Relaxed structures: I-4 Zr3Te(110) on Ia-3 Lu2O3(110)

3 cells of Zr3Te(110) on 2 of Lu2O3(110), with [1-1-1] along [1-1-1]; the film is strained by +4.7% and +4.0% in the plane and −3.3% along its normal. The learned potential PET-MAD placed the film on the substrate, for up to three pairs of terminations. DFT then relaxed up to 6 Å on each side of the interface, with the rest of the substrate held and the rest of the film rigid, and the same atoms of each slab alone.

The interface (80 Lu, 120 O, 24 Te and 72 Zr atoms), relaxed in r2SCAN+rVV10:
296
Lattice="8.8676 0 0 2.9559 16.721 0 0 0 46.08" pbc="T T F"
O 4.967 0.748 6.634
O 5.231 7.742 6.635
O 2.011 9.109 6.634
O 11.143 16.103 6.635
Lu 1.667 4.94 6.707
O 3.803 4.956 6.712
Lu 7.579 13.3 6.707
O 9.715 13.316 6.712
O 8.43 5.33 6.802
O 5.474 13.69 6.802
Lu 4.214 2.812 6.899
Lu 7.16 7.018 6.92
Lu 10.126 11.172 6.899
Lu 4.204 15.379 6.92
O 1.951 2.932 6.976
O 6.278 3.157 7.027
O 7.863 11.293 6.976
O 3.322 11.518 7.027
Lu 7.052 1.133 7.08
Lu 4.097 9.493 7.08
Lu 4.241 6.384 8.213
O 8.125 8.266 8.244
Lu 10.153 14.745 8.213
O 5.17 16.627 8.244
O 1.949 6.173 8.374
O 7.861 14.533 8.374
O 8.403 2.188 8.529
Lu 7.43 4.136 8.465
Lu 10.312 8.334 8.548
O 5.447 10.548 8.529
Lu 4.474 12.496 8.465
Lu 7.356 16.694 8.548
O 6.373 6.112 8.642
O 3.417 14.472 8.642
Lu 1.635 1.945 8.846
Lu 7.547 10.306 8.846
O 6.568 0.085 8.905
O 3.904 2.103 8.889
O 3.612 8.445 8.905
O 9.816 10.463 8.889
O 3.954 5.439 10.227
Lu 7.58 7.152 10.207
O 9.866 13.799 10.227
Lu 4.625 15.513 10.207
O 6.369 3.146 10.255
O 8.422 5.077 10.348
O 3.413 11.507 10.255
O 5.466 13.438 10.348
Lu 7.564 1.327 10.418
Lu 1.678 5.506 10.44
Lu 4.608 9.688 10.418
Lu 7.59 13.867 10.44
O 1.973 3.367 10.508
O 7.885 11.727 10.508
O 0.82 0.745 10.604
O 9.675 7.6 10.591
O 6.732 9.106 10.604
O 6.719 15.96 10.591
Lu 4.249 3.291 10.656
Lu 10.161 11.652 10.656
O 3.788 8.356 11.929
O 9.7 16.716 11.929
Lu 7.194 4.319 12.009
O 6.615 6.504 12.014
Lu 4.238 12.679 12.009
O 3.659 14.865 12.014
O 3.659 1.77 12.164
Lu 1.478 2.09 12.249
Lu 4.434 6.27 12.249
O 9.571 10.13 12.164
Lu 7.39 10.451 12.249
Lu 10.346 14.631 12.249
O 8.164 2.41 12.334
O 5.208 10.771 12.334
O 2.252 6.037 12.484
Lu 1.674 8.222 12.489
O 8.164 14.397 12.484
Lu 7.586 16.582 12.489
O 5.079 4.185 12.569
O 10.991 12.545 12.569
Lu 7.586 0.906 13.819
Lu 4.63 9.267 13.819
O 2.123 3.41 13.895
O 8.035 4.946 13.903
O 8.035 11.77 13.895
O 5.079 13.306 13.903
O 0.971 0.819 13.98
O 6.883 9.18 13.98
Lu 4.238 2.858 14.059
Lu 7.194 7.038 14.059
O 9.316 7.459 14.138
Lu 10.15 11.219 14.059
Lu 4.238 15.399 14.059
O 6.361 15.82 14.138
O 5.463 1.048 14.223
O 4.941 7.134 14.215
O 2.507 9.409 14.223
O 10.852 15.495 14.215
Lu 1.282 5.364 14.299
Lu 7.194 13.724 14.299
O 5.208 4.094 15.549
O 2.252 12.454 15.549
O 7.896 2.046 15.634
Lu 1.282 2.229 15.629
O 4.941 10.406 15.634
Lu 7.194 10.589 15.629
O 2.507 6.411 15.784
O 8.419 14.771 15.784
Lu 4.434 0 15.869
Lu 7.39 4.18 15.869
Lu 1.478 8.361 15.869
Lu 4.434 12.541 15.869
O 3.405 1.95 15.954
O 9.316 10.31 15.954
Lu 4.63 6.132 16.109
O 6.883 6.315 16.104
Lu 10.542 14.492 16.109
O 3.927 14.675 16.104
O 9.571 4.267 16.189
O 6.615 12.627 16.189
Lu 4.63 2.997 17.439
Lu 10.542 11.357 17.439
O 0.971 1.226 17.523
O 9.316 7.312 17.515
O 6.883 9.587 17.523
O 6.361 15.672 17.515
O 5.463 0.901 17.6
O 2.507 9.262 17.6
Lu 7.586 1.322 17.679
Lu 1.674 5.503 17.679
Lu 4.63 9.683 17.679
Lu 7.586 13.863 17.679
O 6.744 3.414 17.835
O 3.788 4.951 17.843
O 4.941 7.541 17.758
O 3.788 11.775 17.835
O 9.7 13.311 17.843
O 10.852 15.902 17.758
Lu 7.194 7.454 17.919
Lu 4.238 15.814 17.919
O 0.812 4.147 19.127
O 3.644 2.301 19.231
Lu 10.14 8.511 19.226
O 6.762 12.552 19.214
Lu 4.229 0.133 19.268
O 9.578 10.695 19.258
O 6.596 5.954 19.399
Lu 4.427 6.284 19.439
O 3.67 14.309 19.436
Lu 1.465 2.059 19.468
Lu 7.395 10.45 19.508
Lu 10.352 14.627 19.505
O 2.23 6.592 19.554
O 8.172 14.953 19.601
O 8.154 1.844 19.708
Lu 7.565 4.043 19.698
O 2.118 0 19.826
O 8.024 8.353 19.781
O 5.216 10.212 19.778
Lu 4.66 12.393 19.752
Lu 1.652 5.024 20.954
O 3.887 4.962 21.075
O 5.041 7.583 21.126
O 2.18 9.147 21.077
Lu 7.605 13.492 21.147
O 4.985 0.744 21.213
O 10.987 15.924 21.169
Lu 4.236 2.85 21.275
O 6.366 3.264 21.337
Lu 7.163 7.052 21.329
Lu 10.214 11.263 21.282
O 9.845 13.402 21.268
Lu 4.256 15.406 21.346
O 1.964 2.923 21.418
O 8.404 5.239 21.42
Lu 7.126 1.139 21.487
O 7.953 11.365 21.455
O 3.483 11.63 21.463
O 5.475 13.581 21.501
Lu 4.253 9.532 21.671
O 8.129 8.423 22.591
Lu 4.177 6.361 22.676
O 1.966 6.108 22.776
Lu 10.206 8.229 22.866
Lu 10.182 14.807 22.94
O 8.321 2.083 22.991
Lu 7.439 4.16 23.011
O 5.15 16.639 22.968
O 6.23 6.01 23.142
Lu 4.457 12.578 23.149
O 7.877 14.59 23.118
O 5.529 10.446 23.24
O 3.466 14.526 23.175
Lu 1.629 1.989 23.296
O 3.96 2.273 23.317
Lu 7.757 10.347 23.291
O 9.968 10.422 23.253
Lu 4.418 0.102 23.359
O 6.608 0.118 23.375
O 3.489 8.289 23.39
Zr 1.738 5.216 24.639
Zr 4.421 15.683 24.828
Zr 7.547 1.21 24.882
Zr 7.14 13.99 25.058
Zr 4.431 3.021 25.213
Zr 5.974 6.319 25.223
Zr 10.594 10.657 25.218
Zr 5.475 10.004 25.336
Zr 3.189 7.939 25.492
Zr 8.884 7.532 26.022
Zr 7.988 4.325 26.098
Zr 10.122 13.689 26.082
Zr 4.209 12.636 26.245
Zr 1.683 2.218 26.259
Zr 8.054 11.398 26.654
Zr 4.277 0.387 26.873
Zr 2.397 5.671 27.434
Te 10.016 16.278 27.506
Te 5.354 4.74 27.603
Te 3.663 10.031 27.59
Te 5.641 14.85 27.68
Te 7.338 9.104 28.204
Zr 10.535 11.868 28.213
Zr 6.735 2.274 28.281
Te 9.429 3.613 28.44
Zr 4.807 7.524 28.357
Zr 2.941 14.312 28.466
Zr 0.963 0.506 28.569
Zr 7.829 6.161 28.612
Zr 10.261 8.516 28.695
Zr 5.734 11.922 28.681
Zr 8.296 14.023 28.728
Zr 3.427 2.744 28.787
Zr 1.825 5.327 30.404
Zr 8.722 10.901 30.404
Zr 6.752 16.475 30.404
Zr 5.156 5.181 30.605
Zr 3.186 10.755 30.605
Zr 10.083 16.328 30.605
Zr 8.458 2.848 30.903
Zr 6.487 8.422 30.903
Zr 4.516 13.996 30.903
Te 5.488 2.137 30.975
Te 3.518 7.71 30.975
Te 10.415 13.284 30.975
Te 1.036 0.214 31.506
Te 7.933 5.788 31.506
Te 5.963 11.362 31.506
Zr 2.783 2.825 31.994
Zr 9.68 8.399 31.994
Zr 7.71 13.972 31.994
Zr 6.242 3.839 33.25
Zr 4.271 9.413 33.25
Zr 11.168 14.986 33.25
Zr 5.61 0.086 33.338
Zr 3.64 5.66 33.338
Zr 10.537 11.233 33.338
Zr 9.611 4.634 33.631
Zr 7.64 10.208 33.631
Zr 5.67 15.782 33.631
Zr 8.73 1.601 33.738
Zr 6.76 7.175 33.738
Zr 4.789 12.749 33.738
Zr 3.189 2.927 34.995
Zr 10.086 8.501 34.995
Zr 8.116 14.074 34.995
Te 6.191 2.007 35.443
Te 4.22 7.58 35.443
Te 11.117 13.154 35.443
Te 1.526 0.677 36.014
Te 8.424 6.25 36.014
Te 6.453 11.824 36.014
Zr 5.66 4.96 36.117
Zr 3.69 10.534 36.117
Zr 10.587 16.108 36.117
Zr 8.728 3.243 36.439
Zr 6.758 8.817 36.439
Zr 4.787 14.391 36.439
Zr 2.363 5.522 36.573
Zr 9.261 11.095 36.573
Zr 7.29 16.669 36.573
Zr 2.649 2.707 37.968
Zr 9.546 8.281 37.968
Zr 7.575 13.854 37.968
Zr 6.079 2.427 38.234
Zr 4.109 8.001 38.234
Zr 11.006 13.574 38.234
Zr 7.435 5.359 38.561
Zr 5.465 10.933 38.561
Zr 3.494 16.507 38.561
Te 4.412 4.939 38.861
Te 2.442 10.513 38.861
Te 9.339 16.087 38.861
Te 8.825 2.74 39.406
Te 6.854 8.314 39.406
Te 4.883 13.888 39.406

The strained slab of I-4 Zr3Te(110) alone (24 Te and 72 Zr atoms), relaxed in r2SCAN+rVV10:
96
Lattice="8.8676 0 0 2.9559 16.721 0 0 0 28" pbc="T T F"
Zr 1.858 5.518 6.534
Zr 8.762 11.086 6.533
Zr 6.789 16.66 6.534
Zr 6.913 0.962 7.441
Zr 4.945 6.543 7.443
Zr 2.963 12.104 7.44
Zr 4.501 2.771 7.737
Zr 2.525 8.351 7.736
Zr 9.426 13.921 7.737
Zr 1.708 1.857 7.991
Zr 7.829 4.383 7.978
Zr 8.601 7.433 7.991
Zr 5.856 9.954 7.978
Zr 6.634 13.005 7.991
Zr 3.888 15.53 7.977
Zr 4.139 0.097 9.283
Zr 2.167 5.673 9.281
Zr 9.064 11.245 9.282
Te 5.163 4.787 9.729
Te 3.193 10.36 9.731
Te 10.092 15.934 9.73
Zr 6.643 2.178 10.252
Te 9.356 3.462 10.29
Zr 4.672 7.752 10.253
Te 7.385 9.035 10.291
Zr 2.701 13.323 10.252
Te 5.414 14.608 10.29
Zr 0.809 0.444 10.603
Zr 7.705 6.017 10.604
Zr 5.736 11.59 10.603
Zr 3.299 2.683 10.886
Zr 10.196 8.256 10.887
Zr 8.225 13.83 10.886
Zr 1.798 5.244 12.434
Zr 8.695 10.817 12.434
Zr 6.724 16.391 12.434
Zr 5.129 5.097 12.636
Zr 3.159 10.671 12.636
Zr 10.056 16.245 12.636
Zr 8.431 2.765 12.934
Zr 6.46 8.338 12.934
Zr 4.489 13.912 12.934
Te 5.461 2.053 13.006
Te 3.49 7.627 13.006
Te 10.388 13.2 13.006
Te 1.009 0.131 13.537
Te 7.906 5.704 13.537
Te 5.936 11.278 13.537
Zr 2.756 2.741 14.024
Zr 9.653 8.315 14.024
Zr 7.682 13.889 14.024
Zr 6.215 3.756 15.28
Zr 4.244 9.329 15.28
Zr 11.141 14.903 15.28
Zr 5.583 0.003 15.368
Zr 3.613 5.576 15.368
Zr 10.51 11.15 15.368
Zr 9.584 4.551 15.661
Zr 7.613 10.124 15.661
Zr 5.643 15.698 15.661
Zr 8.703 1.518 15.768
Zr 6.733 7.092 15.768
Zr 4.762 12.665 15.768
Zr 3.162 2.843 17.026
Zr 10.059 8.417 17.026
Zr 8.089 13.991 17.026
Te 6.163 1.923 17.473
Te 4.193 7.497 17.473
Te 11.09 13.071 17.473
Te 1.499 0.593 18.045
Te 8.396 6.167 18.045
Te 6.426 11.741 18.045
Zr 5.633 4.877 18.147
Zr 3.663 10.45 18.147
Zr 10.56 16.024 18.147
Zr 8.701 3.16 18.469
Zr 6.731 8.733 18.469
Zr 4.76 14.307 18.469
Zr 2.336 5.438 18.604
Zr 9.234 11.012 18.604
Zr 7.263 16.585 18.604
Zr 2.622 2.623 19.999
Zr 9.519 8.197 19.999
Zr 7.548 13.771 19.999
Zr 6.052 2.343 20.264
Zr 4.082 7.917 20.264
Zr 10.979 13.491 20.264
Zr 7.408 5.276 20.592
Zr 5.437 10.85 20.592
Zr 3.467 16.423 20.592
Te 4.385 4.856 20.892
Te 2.415 10.429 20.892
Te 9.312 16.003 20.892
Te 8.798 2.657 21.436
Te 6.827 8.231 21.436
Te 4.856 13.804 21.436

The interface (80 Lu, 120 O, 24 Te and 72 Zr atoms), relaxed in r2SCAN+rVV10:
296
Lattice="8.8676 0 0 2.9559 16.721 0 0 0 46.08" pbc="T T F"
O 3.718 2.289 6.948
O 0.826 4.126 6.864
O 9.63 10.649 6.948
O 6.737 12.486 6.864
Lu 4.181 0.213 7.094
O 6.438 5.718 7.086
O 2.374 6.754 7.105
Lu 10.093 8.573 7.094
O 3.482 14.079 7.086
O 8.286 15.115 7.105
Lu 1.488 2.146 7.268
Lu 4.46 6.322 7.305
Lu 7.4 10.507 7.268
Lu 10.372 14.682 7.305
Lu 7.667 4.028 7.446
Lu 4.711 12.388 7.446
O 2.187 0.006 7.488
O 8.203 1.874 7.456
O 8.099 8.367 7.488
O 5.247 10.235 7.456
Lu 1.667 5.172 8.536
Lu 7.579 13.532 8.536
O 3.911 5.049 8.847
O 5.08 7.588 8.818
O 9.822 13.41 8.847
O 10.992 15.949 8.818
O 5.077 0.771 8.876
Lu 7.207 7.018 8.866
O 2.121 9.131 8.876
Lu 4.251 15.379 8.866
Lu 4.254 2.891 8.951
Lu 10.166 11.251 8.951
O 1.996 2.998 9.146
O 6.369 3.281 9.114
O 8.43 5.22 9.103
O 7.908 11.359 9.146
O 3.413 11.641 9.114
O 5.474 13.58 9.103
Lu 7.225 1.225 9.21
Lu 4.269 9.585 9.21
O 1.968 6.208 10.544
O 8.15 8.261 10.466
O 7.879 14.569 10.544
O 5.194 16.621 10.466
Lu 4.228 6.411 10.593
Lu 10.139 14.771 10.593
O 8.433 2.232 10.739
O 5.477 10.593 10.739
Lu 7.402 4.191 10.81
Lu 10.34 8.357 10.825
Lu 4.446 12.552 10.81
Lu 7.384 16.717 10.825
O 6.359 6.129 10.886
O 3.403 14.489 10.886
Lu 1.685 1.959 11.038
O 3.935 2.155 11.045
Lu 7.597 10.319 11.038
O 9.847 10.516 11.045
O 6.63 0.071 11.15
O 3.674 8.432 11.15
Lu 7.586 7.177 12.396
Lu 4.63 15.537 12.396
O 6.361 3.132 12.472
O 3.927 5.407 12.48
O 3.405 11.492 12.472
O 9.839 13.767 12.48
Lu 7.586 1.322 12.636
O 8.419 5.082 12.557
Lu 1.674 5.503 12.636
Lu 4.63 9.683 12.636
O 5.463 13.442 12.557
Lu 7.586 13.863 12.636
O 1.985 3.361 12.715
O 7.896 11.721 12.715
O 0.832 0.77 12.8
O 9.7 7.595 12.792
O 6.744 9.131 12.8
O 6.744 15.955 12.792
Lu 4.238 3.274 12.876
Lu 10.15 11.634 12.876
O 3.788 8.356 14.126
O 9.7 16.716 14.126
Lu 7.194 4.319 14.206
O 6.615 6.504 14.211
Lu 4.238 12.679 14.206
O 3.659 14.865 14.211
O 3.659 1.77 14.361
Lu 1.478 2.09 14.446
Lu 4.434 6.27 14.446
O 9.571 10.13 14.361
Lu 7.39 10.451 14.446
Lu 10.346 14.631 14.446
O 8.164 2.41 14.531
O 5.208 10.771 14.531
O 2.252 6.037 14.681
Lu 1.674 8.222 14.686
O 8.164 14.397 14.681
Lu 7.586 16.582 14.686
O 5.079 4.185 14.766
O 10.991 12.545 14.766
Lu 7.586 0.906 16.016
Lu 4.63 9.267 16.016
O 2.123 3.41 16.092
O 8.035 4.946 16.1
O 8.035 11.77 16.092
O 5.079 13.306 16.1
O 0.971 0.819 16.177
O 6.883 9.18 16.177
Lu 4.238 2.858 16.256
Lu 7.194 7.038 16.256
O 9.316 7.459 16.335
Lu 10.15 11.219 16.256
Lu 4.238 15.399 16.256
O 6.361 15.82 16.335
O 5.463 1.048 16.42
O 4.941 7.134 16.412
O 2.507 9.409 16.42
O 10.852 15.495 16.412
Lu 1.282 5.364 16.496
Lu 7.194 13.724 16.496
O 5.208 4.094 17.747
O 2.252 12.454 17.747
O 7.896 2.046 17.831
Lu 1.282 2.229 17.826
O 4.941 10.406 17.831
Lu 7.194 10.589 17.826
O 2.507 6.411 17.981
O 8.419 14.771 17.981
Lu 4.434 0 18.066
Lu 7.39 4.18 18.066
Lu 1.478 8.361 18.066
Lu 4.434 12.541 18.066
O 3.405 1.95 18.151
O 9.316 10.31 18.151
Lu 4.63 6.132 18.306
O 6.883 6.315 18.301
Lu 10.542 14.492 18.306
O 3.927 14.675 18.301
O 9.571 4.267 18.386
O 6.615 12.627 18.386
Lu 4.652 2.998 19.616
Lu 10.542 11.371 19.641
O 1.009 1.208 19.705
O 9.26 7.261 19.664
O 6.834 9.561 19.7
O 6.414 15.693 19.738
O 5.497 0.917 19.778
O 2.486 9.245 19.767
Lu 7.621 1.304 19.857
Lu 1.67 5.481 19.878
Lu 4.582 9.702 19.863
Lu 7.631 13.876 19.852
O 6.765 3.448 20.045
O 3.784 4.942 20.039
O 4.911 7.537 19.965
O 9.738 13.331 20.046
O 10.895 15.899 19.983
Lu 7.137 7.455 20.107
O 3.795 11.79 20.054
Lu 4.279 15.8 20.11
O 9.438 10.62 21.329
O 6.775 12.552 21.323
O 3.739 2.315 21.44
O 0.84 4.153 21.441
Lu 10.086 8.421 21.363
Lu 4.345 0.152 21.483
Lu 7.308 10.465 21.628
O 3.728 14.336 21.622
Lu 1.562 2.054 21.67
O 6.562 6.013 21.692
Lu 4.312 6.299 21.717
O 8.281 14.995 21.732
O 8.239 1.892 21.845
O 2.162 6.516 21.751
Lu 10.448 14.626 21.788
Lu 7.599 4.113 21.886
O 5.162 10.233 21.912
O 2.22 0.006 21.996
O 7.954 8.383 22.024
Lu 4.615 12.437 22.048
O 2.22 9.155 22.996
Lu 7.673 13.482 23.087
Lu 1.673 4.902 23.329
O 9.895 13.12 23.272
O 5.368 0.863 23.352
Lu 4.397 2.9 23.418
O 3.815 4.988 23.353
Lu 9.972 10.891 23.373
O 11.171 15.948 23.409
Lu 7.01 7.198 23.465
O 4.873 7.536 23.457
O 5.645 13.7 23.519
Lu 4.443 15.409 23.47
Lu 7.425 1.186 23.607
O 6.596 3.357 23.554
Lu 4.109 9.587 23.604
O 7.803 11.329 23.583
O 3.214 11.659 23.579
O 2.117 2.738 23.66
O 8.4 5.556 23.909
Zr 4.015 6.231 25.211
Zr 10.937 12.866 25.162
Zr 2.153 1.563 25.548
Zr 7.171 4.394 25.455
Zr 7.119 11.694 25.528
Zr 5.044 0.67 25.646
Zr 9.447 6.62 25.72
Te 8.579 14.486 25.981
Zr 11.453 15.622 26.036
Te 2.395 8.811 26.137
Te 4.321 3.455 26.343
Te 8.134 1.775 26.439
Te 6.552 7.103 26.547
Zr 5.23 9.686 26.527
Te 4.566 12.669 26.619
Zr 5.903 15.478 26.973
Zr 1.441 4.224 27.119
Zr 8.459 9.614 27.14
Zr 2.77 10.832 28.286
Zr 9.439 16.384 28.261
Zr 4.861 5.335 28.388
Zr 9.098 12.589 28.351
Zr 3.893 1.467 28.474
Zr 2.197 6.991 28.482
Zr 0.974 0.531 28.644
Zr 8.2 6.012 28.686
Zr 7.185 3.032 28.817
Zr 6.252 11.608 28.788
Zr 3.253 14.179 28.768
Zr 5.327 8.589 28.901
Zr 6.536 15.509 30.026
Zr 1.722 4.336 30.096
Zr 8.678 9.916 30.095
Te 4.67 3.429 30.558
Te 2.699 9.003 30.558
Te 9.596 14.577 30.558
Te 8.894 2.126 31.066
Te 6.923 7.699 31.066
Te 4.952 13.273 31.066
Zr 6.159 0.804 31.156
Zr 4.188 6.378 31.156
Zr 2.217 11.951 31.156
Zr 7.207 4.703 31.453
Zr 5.236 10.277 31.453
Zr 3.266 15.85 31.453
Zr 2.82 1.327 31.648
Zr 9.717 6.901 31.648
Zr 7.747 12.474 31.648
Zr 1.303 3.976 33.249
Zr 8.2 9.55 33.249
Zr 6.229 15.124 33.249
Zr 4.634 3.83 33.45
Zr 2.664 9.403 33.45
Zr 9.561 14.977 33.45
Zr 7.936 1.497 33.748
Zr 5.965 7.071 33.748
Zr 3.994 12.645 33.748
Te 4.966 0.786 33.82
Te 2.996 6.359 33.82
Te 9.893 11.933 33.82
Te 7.411 4.437 34.351
Te 5.441 10.011 34.351
Te 3.47 15.584 34.351
Zr 2.261 1.474 34.838
Zr 9.158 7.048 34.838
Zr 7.188 12.621 34.838
Zr 5.719 2.489 36.085
Zr 3.748 8.063 36.085
Zr 10.645 13.637 36.085
Zr 3.132 4.38 36.214
Zr 10.029 9.953 36.214
Zr 8.059 15.527 36.214
Zr 9.084 3.348 36.528
Zr 7.114 8.921 36.528
Zr 5.143 14.495 36.528
Zr 8.243 0.265 36.604
Zr 6.273 5.838 36.604
Zr 4.302 11.412 36.604
Zr 2.608 1.604 37.78
Zr 9.506 7.178 37.78
Zr 7.535 12.751 37.78
Te 5.649 0.786 38.485
Te 3.679 6.36 38.485
Te 10.576 11.934 38.485
Zr 5.12 3.725 38.694
Zr 3.15 9.299 38.694
Zr 10.047 14.873 38.694
Zr 8.325 1.881 39.087
Zr 1.89 4.071 39.149
Te 7.875 4.879 39.127
Zr 6.355 7.455 39.087
Zr 8.787 9.644 39.149
Te 5.905 10.452 39.127
Zr 4.384 13.029 39.087
Zr 6.817 15.218 39.149
Te 3.934 16.026 39.127

The strained slab of I-4 Zr3Te(110) alone (24 Te and 72 Zr atoms), relaxed in r2SCAN+rVV10:
96
Lattice="8.8676 0 0 2.9559 16.721 0 0 0 26.88" pbc="T T F"
Zr 2.344 1.147 6.827
Te 4.1 3.554 6.775
Zr 9.241 6.721 6.826
Te 2.13 9.128 6.776
Zr 7.27 12.295 6.827
Te 9.027 14.701 6.775
Zr 5.513 0.878 6.859
Zr 3.543 6.452 6.859
Zr 10.44 12.026 6.859
Zr 7.008 4.42 7.183
Zr 5.038 9.994 7.182
Zr 3.067 15.567 7.183
Te 8.357 1.789 7.344
Te 6.386 7.363 7.344
Te 4.415 12.936 7.344
Zr 1.359 4.278 8.086
Zr 8.257 9.851 8.086
Zr 6.286 15.425 8.086
Zr 4.733 5.32 9.296
Zr 2.763 10.894 9.296
Zr 9.659 16.467 9.296
Zr 4.058 1.54 9.418
Zr 2.088 7.113 9.419
Zr 8.985 12.687 9.418
Zr 1.149 0.557 9.663
Zr 8.046 6.131 9.663
Zr 6.075 11.705 9.663
Zr 7.22 3.02 9.798
Zr 5.249 8.594 9.798
Zr 3.278 14.167 9.798
Zr 1.726 4.392 11.097
Zr 8.624 9.965 11.097
Zr 6.653 15.539 11.097
Te 4.672 3.486 11.545
Te 2.701 9.059 11.545
Te 9.598 14.633 11.545
Zr 6.161 0.86 12.143
Te 8.896 2.182 12.053
Zr 4.191 6.434 12.143
Te 6.926 7.756 12.053
Zr 2.22 12.008 12.143
Te 4.955 13.329 12.053
Zr 7.21 4.759 12.44
Zr 5.239 10.333 12.44
Zr 3.268 15.907 12.44
Zr 2.823 1.383 12.635
Zr 9.72 6.957 12.635
Zr 7.749 12.531 12.635
Zr 1.306 4.033 14.236
Zr 8.203 9.606 14.236
Zr 6.232 15.18 14.236
Zr 4.637 3.886 14.437
Zr 2.666 9.46 14.437
Zr 9.563 15.034 14.437
Zr 7.938 1.554 14.735
Zr 5.968 7.127 14.735
Zr 3.997 12.701 14.735
Te 4.969 0.842 14.807
Te 2.998 6.416 14.807
Te 9.895 11.989 14.807
Te 7.414 4.493 15.338
Te 5.443 10.067 15.338
Te 3.473 15.641 15.338
Zr 2.264 1.53 15.825
Zr 9.161 7.104 15.825
Zr 7.19 12.678 15.825
Zr 5.721 2.546 17.072
Zr 3.751 8.119 17.072
Zr 10.648 13.693 17.072
Zr 3.135 4.436 17.201
Zr 10.032 10.01 17.201
Zr 8.061 15.583 17.201
Zr 9.087 3.404 17.515
Zr 7.116 8.977 17.515
Zr 5.146 14.551 17.515
Zr 8.246 0.321 17.59
Zr 6.275 5.895 17.59
Zr 4.305 11.468 17.59
Zr 2.611 1.66 18.767
Zr 9.508 7.234 18.767
Zr 7.537 12.808 18.767
Te 5.652 0.843 19.472
Te 3.681 6.416 19.472
Te 10.578 11.99 19.472
Zr 5.123 3.782 19.681
Zr 3.152 9.356 19.681
Zr 10.049 14.929 19.681
Zr 8.328 1.938 20.074
Zr 1.893 4.127 20.136
Te 7.878 4.935 20.114
Zr 6.357 7.511 20.074
Zr 8.79 9.701 20.136
Te 5.907 10.509 20.114
Zr 4.386 13.085 20.074
Zr 6.819 15.274 20.136
Te 3.937 16.082 20.114
